Relaxed structures from a DFT study of an adatom of F on free-standing monolayer GaSe

They can include metastable forms and reference structures, such as a clean host or a free molecule. Learned potentials proposed many of the starting structures, and made any amorphous part.

A slab (FGa72Se72, net moment 1 μB), relaxed in r2SCAN+rVV10:
145
Lattice="22.5035 0 0 -11.2517 19.4886 0 0 0 21" pbc="T T F"
Se 0.022 2.236 8.061
Se 3.763 2.174 8.124
Se 7.507 2.168 8.127
Se 11.255 2.166 8.125
Se 15.007 2.16 8.127
Se -1.878 5.448 8.083
Se 1.879 5.428 8.138
Se 5.63 5.419 8.125
Se 9.381 5.414 8.126
Se 13.133 5.411 8.127
Se 16.885 5.412 8.127
Se -3.756 8.67 8.132
Se 0.001 8.671 8.129
Se 3.752 8.668 8.122
Se 7.502 8.662 8.127
Se 11.254 8.659 8.127
Se 15.004 8.658 8.126
Se -5.63 11.915 8.126
Se -1.88 11.915 8.126
Se 1.87 11.913 8.124
Se 5.621 11.906 8.122
Se 9.374 11.905 8.125
Se 13.128 11.904 8.127
Se 7.491 15.148 8.141
Se 11.25 15.144 8.126
Se -7.505 15.16 8.124
Se -3.757 15.162 8.13
Se -0.007 15.159 8.126
Se 3.743 15.152 8.129
Se -5.629 18.409 8.124
Se -1.882 18.408 8.125
Se 1.865 18.406 8.131
Se 5.594 18.391 8.085
Se 9.325 18.351 8.057
Se 18.772 2.155 8.172
Se -9.373 18.405 8.174
Ga 22.392 0.062 9.132
Ga 3.767 0.018 9.292
Ga 7.5 0.003 9.287
Ga 11.245 0.002 9.287
Ga 9.384 3.249 9.287
Ga 13.134 3.245 9.286
Ga 16.88 3.247 9.29
Ga -1.853 3.296 9.289
Ga 1.889 3.257 9.284
Ga 5.638 3.257 9.287
Ga -3.74 6.498 9.284
Ga -0.016 6.503 9.283
Ga 3.758 6.509 9.287
Ga 7.506 6.497 9.286
Ga 11.258 6.493 9.286
Ga 15.01 6.492 9.287
Ga -5.631 9.749 9.287
Ga 5.626 9.745 9.286
Ga 9.378 9.74 9.286
Ga 13.13 9.738 9.287
Ga -1.878 9.75 9.287
Ga 1.877 9.75 9.286
Ga -7.504 12.993 9.287
Ga -3.755 12.995 9.287
Ga -0.004 12.995 9.286
Ga 3.746 12.988 9.286
Ga 7.494 12.979 9.288
Ga 11.251 12.979 9.287
Ga -5.632 16.244 9.288
Ga -1.879 16.243 9.287
Ga 1.869 16.24 9.286
Ga 9.375 16.227 9.285
Ga 13.12 16.219 9.291
Ga 5.611 16.252 9.285
Ga 7.472 19.446 9.284
Ga 3.752 19.479 9.284
F 21.053 0.838 10.495
Ga 3.769 0.018 11.718
Ga 7.501 0.003 11.719
Ga 11.246 0.002 11.718
Ga 9.385 3.25 11.718
Ga 13.135 3.244 11.718
Ga 16.883 3.245 11.717
Ga -1.854 3.293 11.716
Ga 1.89 3.257 11.719
Ga 5.638 3.256 11.718
Ga -3.739 6.497 11.721
Ga -0.017 6.502 11.719
Ga 3.758 6.509 11.716
Ga 7.506 6.497 11.718
Ga 11.258 6.493 11.718
Ga 15.011 6.491 11.719
Ga -5.63 9.749 11.718
Ga 1.877 9.75 11.717
Ga 5.626 9.744 11.718
Ga 9.378 9.74 11.718
Ga 13.13 9.737 11.718
Ga -1.877 9.75 11.717
Ga -7.503 12.992 11.719
Ga -3.754 12.994 11.719
Ga -0.004 12.995 11.718
Ga 3.746 12.988 11.717
Ga 7.494 12.979 11.717
Ga 11.251 12.977 11.718
Ga -5.631 16.244 11.72
Ga -1.879 16.243 11.718
Ga 1.869 16.24 11.717
Ga 9.376 16.224 11.72
Ga 13.122 16.218 11.717
Ga 5.611 16.252 11.721
Ga 7.476 19.446 11.712
Ga 3.755 19.479 11.721
Ga 22.405 0.052 11.874
Se 18.773 2.151 12.833
Se -9.366 18.401 12.842
Se 0.022 2.232 12.938
Se 3.763 2.176 12.882
Se 7.508 2.168 12.878
Se 11.256 2.166 12.879
Se 15.007 2.159 12.877
Se -1.877 5.446 12.92
Se 1.879 5.427 12.865
Se 5.629 5.419 12.879
Se 9.381 5.414 12.878
Se 13.133 5.41 12.878
Se 16.886 5.412 12.878
Se -3.755 8.669 12.873
Se 0.001 8.67 12.874
Se 3.751 8.668 12.881
Se 7.502 8.661 12.877
Se 11.254 8.658 12.878
Se 15.005 8.658 12.879
Se -5.629 11.913 12.88
Se -1.879 11.915 12.879
Se 1.87 11.912 12.879
Se 5.62 11.906 12.882
Se 9.374 11.904 12.879
Se 13.128 11.903 12.878
Se 7.491 15.147 12.864
Se 11.25 15.143 12.88
Se -7.503 15.158 12.884
Se -3.756 15.161 12.877
Se -0.006 15.159 12.879
Se 3.743 15.152 12.875
Se -5.626 18.408 12.884
Se -1.88 18.408 12.88
Se 1.867 18.406 12.873
Se 5.597 18.393 12.918
Se 9.327 18.353 12.943

A slab (FGa72Se72, net moment 1 μB), relaxed in HSE06:
145
Lattice="22.6561 0 0 -11.328 19.6207 0 0 0 21" pbc="T T F"
Se 0.022 2.256 8.04
Se 9.385 18.474 8.041
Se 3.786 2.188 8.123
Se 7.557 2.182 8.124
Se 11.331 2.18 8.123
Se 15.108 2.175 8.123
Se 13.22 5.448 8.124
Se 16.998 5.449 8.123
Se -1.891 5.48 8.09
Se 1.892 5.463 8.136
Se 5.667 5.455 8.122
Se 9.443 5.45 8.124
Se -3.78 8.728 8.126
Se 0.001 8.729 8.125
Se 3.777 8.726 8.121
Se 7.553 8.72 8.124
Se 11.33 8.717 8.124
Se 15.106 8.718 8.123
Se -5.668 11.995 8.123
Se -1.892 11.996 8.123
Se 1.884 11.993 8.123
Se 5.66 11.987 8.121
Se 9.438 11.985 8.122
Se 13.217 11.985 8.124
Se 11.327 15.248 8.123
Se -7.556 15.263 8.122
Se -3.782 15.264 8.125
Se -0.006 15.262 8.123
Se 3.769 15.256 8.126
Se 7.544 15.251 8.136
Se -5.668 18.534 8.123
Se -1.893 18.532 8.123
Se 1.88 18.531 8.126
Se 5.637 18.519 8.09
Se 18.898 2.17 8.162
Se -9.433 18.527 8.151
Ga 22.552 0.061 9.087
Ga 3.786 0.015 9.281
Ga 7.551 0.003 9.277
Ga 11.323 0.001 9.277
Ga -1.864 3.306 9.276
Ga 1.898 3.276 9.273
Ga 5.675 3.278 9.277
Ga 9.447 3.271 9.277
Ga 13.223 3.267 9.276
Ga 16.995 3.268 9.278
Ga -3.77 6.543 9.274
Ga -0.014 6.547 9.275
Ga 7.556 6.541 9.277
Ga 11.333 6.537 9.277
Ga 15.111 6.536 9.276
Ga 3.783 6.551 9.278
Ga -5.667 9.814 9.277
Ga -1.89 9.816 9.277
Ga 1.888 9.815 9.277
Ga 5.664 9.811 9.277
Ga 9.442 9.806 9.277
Ga 13.219 9.804 9.277
Ga -7.554 13.081 9.277
Ga -3.78 13.083 9.277
Ga -0.004 13.083 9.277
Ga 3.772 13.078 9.277
Ga 7.546 13.069 9.278
Ga 11.327 13.068 9.277
Ga 9.44 16.339 9.273
Ga 13.209 16.334 9.281
Ga -5.669 16.354 9.278
Ga -1.892 16.353 9.277
Ga 1.882 16.35 9.277
Ga 5.651 16.36 9.275
Ga 3.777 19.614 9.274
Ga 7.533 19.582 9.275
F 21.256 0.809 10.493
Ga 3.788 0.014 11.732
Ga 7.552 0.002 11.734
Ga 11.324 0.001 11.732
Ga -1.864 3.305 11.729
Ga 1.898 3.277 11.733
Ga 5.674 3.278 11.733
Ga 9.446 3.271 11.733
Ga 13.223 3.267 11.733
Ga 16.996 3.268 11.73
Ga -3.769 6.543 11.734
Ga -0.014 6.547 11.734
Ga 7.556 6.541 11.733
Ga 11.333 6.538 11.733
Ga 15.111 6.537 11.733
Ga 3.783 6.551 11.732
Ga -5.667 9.814 11.732
Ga -1.89 9.816 11.733
Ga 1.888 9.815 11.733
Ga 5.664 9.811 11.734
Ga 9.442 9.806 11.733
Ga 13.219 9.805 11.733
Ga -7.554 13.08 11.733
Ga -3.78 13.083 11.733
Ga -0.004 13.083 11.733
Ga 3.772 13.078 11.733
Ga 7.547 13.069 11.732
Ga 11.327 13.068 11.733
Ga 1.883 16.35 11.733
Ga 9.44 16.339 11.733
Ga 13.21 16.333 11.732
Ga -5.669 16.354 11.734
Ga -1.892 16.353 11.733
Ga 5.652 16.36 11.734
Ga 3.778 19.613 11.734
Ga 7.534 19.583 11.728
Ga 22.565 0.053 11.91
Se 18.899 2.169 12.844
Se 3.785 2.189 12.887
Se 7.557 2.182 12.886
Se 11.332 2.18 12.887
Se 15.109 2.176 12.885
Se 13.221 5.448 12.885
Se 16.998 5.449 12.885
Se -1.89 5.477 12.917
Se 1.891 5.462 12.873
Se 5.667 5.455 12.888
Se 9.444 5.45 12.886
Se -3.779 8.727 12.883
Se 0 8.728 12.884
Se 3.776 8.726 12.889
Se 7.553 8.72 12.886
Se 11.33 8.717 12.886
Se 15.106 8.718 12.887
Se -5.667 11.994 12.887
Se -1.892 11.995 12.887
Se 1.884 11.993 12.887
Se 5.66 11.988 12.889
Se 9.438 11.985 12.888
Se 13.217 11.986 12.886
Se 11.325 15.248 12.887
Se -7.555 15.261 12.889
Se -3.781 15.264 12.885
Se -0.006 15.262 12.887
Se 3.77 15.256 12.884
Se 7.544 15.252 12.873
Se -9.426 18.523 12.867
Se -5.665 18.534 12.889
Se -1.892 18.532 12.887
Se 1.881 18.531 12.883
Se 5.64 18.52 12.917
Se 0.021 2.251 12.96
Se 9.39 18.477 12.959

A slab (FGa72Se72, charge +1), relaxed in HSE06:
145
Lattice="22.6561 0 0 -11.328 19.6207 0 0 0 21" pbc="T T F"
Se 3.799 2.193 6.971
Se 7.561 2.185 6.978
Se 11.328 2.181 6.975
Se 15.095 2.185 6.978
Se 18.858 2.193 6.971
Se 0 2.313 6.971
Se -1.895 5.451 6.999
Se 1.895 5.451 6.998
Se 5.673 5.456 6.978
Se 9.443 5.452 6.975
Se 13.213 5.452 6.975
Se 16.984 5.456 6.978
Se -3.777 8.725 6.972
Se 0 8.716 6.98
Se 3.777 8.725 6.972
Se 7.553 8.72 6.976
Se 11.328 8.717 6.975
Se 15.104 8.72 6.976
Se -5.661 11.988 6.972
Se -1.888 11.991 6.979
Se 1.888 11.991 6.979
Se 5.661 11.988 6.972
Se 9.44 11.98 6.978
Se 13.217 11.981 6.978
Se 11.328 15.235 6.971
Se -7.555 15.254 6.999
Se -3.78 15.263 6.98
Se 0 15.261 6.979
Se 3.78 15.263 6.98
Se 7.555 15.254 6.998
Se -9.325 18.464 6.972
Se -5.66 18.537 6.998
Se -1.884 18.53 6.972
Se 1.884 18.53 6.972
Se 5.661 18.537 6.998
Se 9.326 18.464 6.972
Ga 0 0 7.283
Ga 7.58 0.009 8.138
Ga 11.328 0.003 8.132
Ga 15.076 0.009 8.138
Ga 5.701 3.292 8.142
Ga 9.451 3.278 8.135
Ga 13.205 3.279 8.135
Ga 16.955 3.292 8.142
Ga 7.565 6.546 8.135
Ga 11.328 6.54 8.134
Ga 15.091 6.546 8.135
Ga 0 6.553 8.15
Ga 3.798 6.56 8.138
Ga 18.858 6.561 8.138
Ga -1.889 9.812 8.134
Ga 1.89 9.812 8.134
Ga 5.666 9.809 8.132
Ga 9.442 9.797 8.135
Ga 13.215 9.797 8.135
Ga 16.99 9.809 8.132
Ga 11.328 13.038 8.142
Ga -3.775 13.079 8.134
Ga 0 13.081 8.134
Ga 3.775 13.078 8.134
Ga 7.546 13.052 8.138
Ga 15.111 13.052 8.138
Ga -5.654 16.345 8.15
Ga 5.654 16.345 8.149
Ga -1.886 16.351 8.134
Ga 1.886 16.351 8.134
Ga 3.854 0.064 8.179
Ga 18.802 0.064 8.179
Ga 1.983 3.306 8.179
Ga 20.674 3.306 8.179
Ga 9.457 16.251 8.179
Ga 13.199 16.251 8.179
Ga 3.806 0.038 10.633
Ga 7.577 0.005 10.593
Ga 11.328 0.002 10.589
Ga 15.08 0.005 10.592
Ga 18.85 0.038 10.633
Ga 1.935 3.277 10.633
Ga 5.689 3.285 10.603
Ga 9.45 3.278 10.592
Ga 13.207 3.278 10.592
Ga 16.967 3.285 10.603
Ga 20.721 3.278 10.633
Ga 7.563 6.545 10.592
Ga 11.328 6.54 10.592
Ga 15.093 6.545 10.592
Ga 0 6.551 10.602
Ga 3.793 6.559 10.593
Ga 18.863 6.559 10.593
Ga -5.665 9.81 10.59
Ga -1.889 9.813 10.592
Ga 1.89 9.813 10.592
Ga 5.666 9.81 10.589
Ga 9.442 9.799 10.592
Ga 13.214 9.799 10.592
Ga -3.775 13.078 10.592
Ga 0 13.081 10.59
Ga 3.775 13.078 10.592
Ga 7.544 13.057 10.593
Ga 11.328 13.051 10.603
Ga 15.112 13.057 10.593
Ga -5.655 16.346 10.602
Ga 5.655 16.346 10.602
Ga 9.458 16.306 10.633
Ga 13.198 16.306 10.633
Ga -1.885 16.351 10.592
Ga 1.885 16.351 10.592
Se 7.564 2.183 11.749
Se 11.328 2.18 11.746
Se 15.092 2.183 11.748
Se -1.904 5.469 11.742
Se 1.904 5.469 11.742
Se 5.672 5.459 11.749
Se 9.444 5.452 11.749
Se 13.213 5.452 11.749
Se 16.984 5.459 11.749
Se -3.779 8.728 11.749
Se 0 8.725 11.749
Se 3.779 8.728 11.749
Se 7.552 8.721 11.746
Se 11.328 8.716 11.749
Se 15.105 8.721 11.746
Se -5.659 11.984 11.749
Se -1.887 11.991 11.744
Se 1.888 11.991 11.744
Se 5.659 11.984 11.749
Se 9.437 11.979 11.749
Se 13.22 11.979 11.749
Se -7.544 15.238 11.742
Se 7.544 15.237 11.742
Se -3.772 15.259 11.749
Se 0 15.26 11.744
Se 3.772 15.258 11.749
Se -5.64 18.536 11.743
Se -1.88 18.53 11.749
Se 1.88 18.53 11.749
Se 5.64 18.536 11.742
Se 3.803 2.196 11.788
Se 18.853 2.196 11.788
Se 11.328 15.23 11.789
Se 0 2.382 11.854
Se -9.266 18.43 11.853
Se 9.266 18.43 11.853
Ga 0 0.001 12.272
F 0 -0.001 14.029

A slab (FGa72Se72, net moment 1 μB), relaxed in HSE06:
145
Lattice="22.6561 0 0 -11.328 19.6207 0 0 0 21" pbc="T T F"
Se 0 2.204 7.007
Se 3.774 2.179 6.999
Se 7.551 2.182 6.982
Se 11.328 2.18 6.978
Se 15.106 2.182 6.982
Se 18.883 2.179 6.999
Se -1.891 5.447 7
Se 1.891 5.447 7
Se 5.665 5.448 6.982
Se 16.991 5.448 6.982
Se 9.441 5.451 6.976
Se 13.216 5.45 6.976
Se -3.776 8.722 6.976
Se 0 8.718 6.982
Se 3.776 8.722 6.976
Se 7.552 8.72 6.978
Se 11.328 8.72 6.976
Se 15.104 8.72 6.978
Se -5.662 11.99 6.976
Se -1.888 11.99 6.981
Se 1.888 11.99 6.981
Se 5.663 11.99 6.976
Se 9.443 11.991 6.982
Se 13.214 11.991 6.982
Se -7.556 15.26 7
Se -3.778 15.262 6.982
Se 0 15.261 6.981
Se 3.778 15.262 6.982
Se 7.556 15.26 7
Se 11.328 15.263 6.999
Se -9.419 18.519 7.007
Se -5.665 18.534 7
Se -1.887 18.53 6.976
Se 1.887 18.53 6.976
Se 5.665 18.535 7
Se 9.419 18.519 7.007
Ga 7.562 0.003 8.136
Ga 11.328 -0.001 8.131
Ga 15.094 0.003 8.137
Ga 5.667 3.272 8.141
Ga 9.442 3.272 8.132
Ga 13.215 3.272 8.132
Ga 16.989 3.272 8.142
Ga 0 6.544 8.145
Ga 3.783 6.547 8.137
Ga 7.554 6.541 8.132
Ga 11.328 6.54 8.13
Ga 15.102 6.541 8.132
Ga 18.873 6.547 8.137
Ga -5.663 9.811 8.131
Ga -1.888 9.81 8.134
Ga 1.889 9.81 8.134
Ga 5.663 9.811 8.131
Ga 9.441 9.808 8.132
Ga 13.215 9.808 8.132
Ga -3.777 13.08 8.134
Ga 0 13.081 8.133
Ga 3.777 13.08 8.134
Ga 7.55 13.071 8.137
Ga 11.328 13.077 8.141
Ga 15.107 13.071 8.136
Ga -5.661 16.349 8.144
Ga 5.661 16.349 8.145
Ga -1.888 16.351 8.134
Ga 1.888 16.351 8.134
Ga 0 0 8.152
Ga 3.782 0.004 8.158
Ga 18.874 0.003 8.158
Ga 1.894 3.273 8.158
Ga 20.762 3.273 8.159
Ga 9.44 16.344 8.158
Ga 13.216 16.344 8.158
Ga 3.786 0.026 10.614
Ga 7.566 0.001 10.59
Ga 11.328 -0.001 10.587
Ga 15.091 0.001 10.591
Ga 18.87 0.026 10.614
Ga 1.916 3.266 10.614
Ga 5.675 3.277 10.599
Ga 9.443 3.273 10.588
Ga 13.213 3.273 10.588
Ga 16.981 3.277 10.599
Ga 20.741 3.266 10.614
Ga 0 6.543 10.599
Ga 7.556 6.542 10.588
Ga 11.328 6.54 10.586
Ga 15.1 6.542 10.588
Ga -3.784 6.551 10.591
Ga 3.784 6.551 10.59
Ga -5.663 9.811 10.587
Ga -1.888 9.811 10.591
Ga 1.889 9.811 10.591
Ga 5.663 9.811 10.587
Ga 9.441 9.807 10.588
Ga 13.215 9.807 10.588
Ga -7.546 13.068 10.59
Ga -3.776 13.08 10.591
Ga 0 13.081 10.589
Ga 3.776 13.08 10.591
Ga 7.546 13.068 10.59
Ga 11.328 13.068 10.599
Ga -5.661 16.349 10.598
Ga 5.661 16.349 10.599
Ga 9.458 16.329 10.614
Ga 13.198 16.329 10.614
Ga -1.887 16.351 10.591
Ga 1.888 16.351 10.591
Se 7.561 2.182 11.746
Se 11.328 2.18 11.74
Se 15.096 2.182 11.746
Se -1.902 5.465 11.742
Se 1.902 5.465 11.742
Se 5.67 5.457 11.746
Se 9.442 5.452 11.741
Se 13.214 5.452 11.741
Se 16.987 5.457 11.746
Se -3.779 8.727 11.745
Se 0 8.725 11.747
Se 3.779 8.727 11.745
Se 7.552 8.72 11.74
Se 11.328 8.718 11.741
Se 15.104 8.721 11.74
Se -5.66 11.985 11.745
Se -1.887 11.991 11.742
Se 1.887 11.991 11.742
Se 5.66 11.985 11.745
Se 9.437 11.983 11.746
Se 13.219 11.983 11.746
Se -7.546 15.241 11.742
Se 7.546 15.241 11.742
Se -3.772 15.259 11.746
Se 0 15.26 11.742
Se 3.772 15.258 11.747
Se -5.644 18.535 11.742
Se -1.881 18.53 11.745
Se 1.881 18.53 11.745
Se 5.644 18.535 11.742
Se 3.793 2.19 11.777
Se 18.863 2.19 11.778
Se 11.328 15.241 11.777
Se 0 2.393 11.896
Se -9.256 18.425 11.896
Se 9.256 18.424 11.896
Ga 0 0 12.255
F 0 -0.001 14.024

A slab (FGa72Se72, net moment 1 μB), relaxed in HSE06:
145
Lattice="22.6561 0 0 -11.328 19.6207 0 0 0 21" pbc="T T F"
Se 0 2.208 6.995
Se 3.773 2.179 7.003
Se 7.551 2.182 6.976
Se 11.328 2.18 6.973
Se 15.106 2.182 6.976
Se 18.883 2.179 7.003
Se -1.891 5.447 6.998
Se 1.891 5.447 6.998
Se 5.665 5.448 6.976
Se 16.991 5.448 6.976
Se 9.441 5.451 6.971
Se 13.216 5.451 6.971
Se -3.776 8.721 6.97
Se 0 8.718 6.975
Se 3.776 8.721 6.97
Se 7.552 8.72 6.973
Se 11.328 8.72 6.971
Se 15.104 8.72 6.973
Se -5.663 11.99 6.97
Se -1.888 11.99 6.973
Se 1.889 11.99 6.973
Se 5.663 11.99 6.97
Se 9.442 11.991 6.976
Se 13.214 11.991 6.976
Se -7.556 15.26 6.998
Se -3.778 15.262 6.975
Se 0 15.261 6.973
Se 3.778 15.262 6.974
Se 7.557 15.26 6.998
Se 11.328 15.264 7.003
Se -9.416 18.517 6.995
Se -5.666 18.535 6.998
Se -1.887 18.53 6.97
Se 1.887 18.53 6.97
Se 5.666 18.535 6.998
Se 9.416 18.517 6.995
Ga 0 0 8.129
Ga 7.562 0.004 8.132
Ga 11.328 -0.001 8.124
Ga 15.094 0.004 8.132
Ga 5.67 3.274 8.138
Ga 9.441 3.272 8.126
Ga 13.215 3.272 8.126
Ga 16.986 3.274 8.138
Ga 0 6.545 8.141
Ga 3.784 6.547 8.132
Ga 7.554 6.54 8.126
Ga 11.328 6.54 8.124
Ga 15.102 6.54 8.126
Ga 18.872 6.547 8.132
Ga -5.663 9.811 8.124
Ga -1.888 9.81 8.127
Ga 1.889 9.81 8.127
Ga 5.663 9.811 8.124
Ga 9.441 9.809 8.126
Ga 13.215 9.809 8.126
Ga -3.777 13.081 8.127
Ga 0 13.081 8.125
Ga 3.777 13.081 8.127
Ga 7.55 13.07 8.132
Ga 11.328 13.074 8.138
Ga 15.106 13.07 8.132
Ga -5.66 16.348 8.14
Ga 5.66 16.348 8.14
Ga -1.888 16.351 8.127
Ga 1.889 16.351 8.127
Ga 3.779 0 8.157
Ga 18.878 0 8.157
Ga -1.889 3.272 8.157
Ga 1.89 3.272 8.157
Ga -9.439 16.348 8.157
Ga 9.439 16.348 8.157
Ga 3.784 0.022 10.612
Ga 7.566 0.002 10.586
Ga 11.328 -0.002 10.581
Ga 15.09 0.002 10.586
Ga 18.872 0.022 10.612
Ga 1.911 3.266 10.612
Ga 5.678 3.278 10.595
Ga 9.443 3.273 10.582
Ga 13.214 3.273 10.582
Ga 16.978 3.278 10.595
Ga 20.745 3.266 10.612
Ga 0 6.545 10.594
Ga 7.555 6.541 10.582
Ga 11.328 6.54 10.58
Ga 15.101 6.541 10.582
Ga -3.785 6.552 10.586
Ga 3.785 6.552 10.586
Ga -5.662 9.811 10.581
Ga -1.888 9.811 10.584
Ga 1.888 9.811 10.584
Ga 5.663 9.811 10.581
Ga 9.441 9.807 10.582
Ga 13.215 9.807 10.582
Ga -7.546 13.067 10.586
Ga -3.775 13.08 10.584
Ga 0 13.081 10.581
Ga 3.776 13.08 10.584
Ga 7.547 13.067 10.586
Ga 11.328 13.064 10.594
Ga -5.659 16.348 10.594
Ga 5.66 16.348 10.594
Ga 9.455 16.333 10.612
Ga 13.201 16.333 10.612
Ga -1.888 16.351 10.584
Ga 1.888 16.351 10.584
Se 7.562 2.182 11.743
Se 11.328 2.18 11.733
Se 15.095 2.182 11.743
Se -1.901 5.466 11.738
Se 1.902 5.467 11.738
Se 5.67 5.458 11.743
Se 9.443 5.452 11.735
Se 13.214 5.452 11.735
Se 16.986 5.458 11.743
Se -3.778 8.727 11.739
Se 0 8.727 11.741
Se 3.778 8.727 11.74
Se 7.552 8.721 11.733
Se 11.328 8.718 11.735
Se 15.105 8.721 11.733
Se -5.659 11.985 11.739
Se -1.887 11.991 11.734
Se 1.887 11.991 11.734
Se 5.659 11.985 11.739
Se 9.437 11.982 11.743
Se 13.22 11.982 11.743
Se -7.545 15.241 11.737
Se 7.545 15.241 11.737
Se -3.771 15.257 11.741
Se 0 15.26 11.734
Se 3.771 15.258 11.741
Se -5.643 18.534 11.738
Se -1.881 18.529 11.74
Se 1.881 18.529 11.739
Se 5.643 18.534 11.737
Se 3.794 2.191 11.769
Se 18.862 2.19 11.768
Se 11.328 15.24 11.768
Se 0 2.391 11.899
Se -9.257 18.425 11.899
Se 9.257 18.425 11.898
Ga 0 0 12.263
F -0.001 0 14.03

A slab (FGa72Se72, charge -1), relaxed in HSE06:
145
Lattice="22.6561 0 0 -11.328 19.6207 0 0 0 21" pbc="T T F"
Se 0.001 2.14 7.005
Se 3.76 2.171 7.03
Se 7.545 2.181 7
Se 11.328 2.18 6.998
Se 15.111 2.181 6.999
Se 18.896 2.171 7.029
Se -1.89 5.445 7.017
Se 1.891 5.445 7.017
Se 5.661 5.444 7.001
Se 9.439 5.45 6.997
Se 13.217 5.45 6.996
Se 16.995 5.444 6.999
Se -3.775 8.722 6.993
Se 0 8.721 6.996
Se 3.776 8.722 6.994
Se 7.551 8.721 6.999
Se 11.328 8.722 6.997
Se 15.105 8.721 6.998
Se -5.663 11.991 6.993
Se -1.888 11.991 6.997
Se 1.888 11.99 6.998
Se 5.663 11.99 6.993
Se 9.444 11.996 7
Se 13.212 11.996 7
Se -7.558 15.261 7.017
Se -3.775 15.26 6.995
Se 0 15.261 6.997
Se 3.775 15.26 6.995
Se 7.558 15.261 7.017
Se 11.328 15.279 7.03
Se -5.667 18.536 7.017
Se -1.887 18.53 6.993
Se 1.887 18.53 6.992
Se 5.667 18.535 7.016
Se -9.475 18.551 7.007
Se 9.475 18.551 7.005
Ga -1.821 3.233 8.144
Ga 1.821 3.233 8.145
Ga 9.433 3.267 8.148
Ga 13.223 3.267 8.147
Ga -3.772 6.539 8.149
Ga 7.546 6.536 8.148
Ga 11.328 6.54 8.146
Ga 15.111 6.536 8.147
Ga -5.66 9.813 8.145
Ga -1.887 9.808 8.147
Ga 1.887 9.808 8.148
Ga 5.66 9.813 8.147
Ga 9.44 9.818 8.148
Ga 13.216 9.818 8.147
Ga -7.552 13.085 8.149
Ga -3.778 13.083 8.147
Ga 0 13.081 8.147
Ga 3.778 13.083 8.147
Ga 7.552 13.085 8.15
Ga -9.439 16.427 8.145
Ga -1.891 16.351 8.147
Ga 1.891 16.351 8.147
Ga 9.439 16.427 8.145
Ga -7.618 19.581 8.145
Ga -3.78 19.618 8.15
Ga 0 19.616 8.145
Ga 3.78 19.618 8.149
Ga 7.618 19.581 8.144
Ga 5.644 3.259 8.156
Ga 17.013 3.259 8.155
Ga 0 6.536 8.151
Ga 3.772 6.539 8.15
Ga 11.328 13.104 8.156
Ga -5.668 16.353 8.151
Ga 5.668 16.353 8.15
Ga -0.002 0.001 8.707
Ga 3.754 0.006 10.608
Ga 7.558 -0.001 10.602
Ga 15.098 -0.001 10.601
Ga 18.903 0.006 10.607
Ga 1.882 3.248 10.608
Ga 20.774 3.248 10.607
Ga 5.659 3.268 10.611
Ga 9.437 3.268 10.604
Ga 13.22 3.268 10.603
Ga 16.997 3.267 10.609
Ga -3.778 6.546 10.601
Ga 0 6.539 10.606
Ga 3.778 6.546 10.603
Ga 7.549 6.538 10.604
Ga 11.328 6.54 10.602
Ga 15.108 6.538 10.603
Ga -5.66 9.813 10.601
Ga -1.887 9.809 10.604
Ga 1.887 9.809 10.605
Ga 5.66 9.813 10.603
Ga 9.44 9.815 10.604
Ga 13.216 9.815 10.603
Ga -7.548 13.076 10.602
Ga -3.777 13.082 10.604
Ga 0 13.081 10.603
Ga 3.777 13.082 10.604
Ga 7.548 13.076 10.602
Ga 11.328 13.086 10.61
Ga -5.665 16.352 10.606
Ga -1.89 16.351 10.604
Ga 1.89 16.351 10.604
Ga 5.665 16.351 10.605
Ga 9.457 16.367 10.607
Ga 13.2 16.367 10.608
Ga 0 19.616 10.602
Se -1.9 5.461 11.746
Se 1.9 5.461 11.747
Se -7.549 15.245 11.747
Se 7.549 15.245 11.746
Se -5.649 18.536 11.747
Se 5.649 18.536 11.746
Se 3.779 2.182 11.774
Se 7.556 2.18 11.761
Se 11.329 2.179 11.751
Se 15.101 2.18 11.759
Se 18.878 2.182 11.772
Se 5.666 5.453 11.761
Se 9.441 5.451 11.754
Se 13.215 5.451 11.753
Se 16.991 5.453 11.759
Se -3.778 8.726 11.758
Se 0 8.725 11.759
Se 3.778 8.726 11.759
Se 7.551 8.721 11.752
Se 11.328 8.719 11.754
Se 15.105 8.721 11.751
Se -5.66 11.986 11.758
Se -1.887 11.991 11.754
Se 1.887 11.991 11.754
Se 5.66 11.987 11.759
Se 9.438 11.988 11.76
Se 13.218 11.988 11.76
Se -3.772 15.259 11.759
Se 0 15.26 11.754
Se 3.773 15.259 11.759
Se 11.328 15.258 11.773
Se -1.882 18.529 11.758
Se 1.883 18.529 11.758
Se 0 2.416 11.971
Se -9.236 18.413 11.971
Se 9.236 18.413 11.971
Ga 0 0 12.222
F 0 0.001 14.008
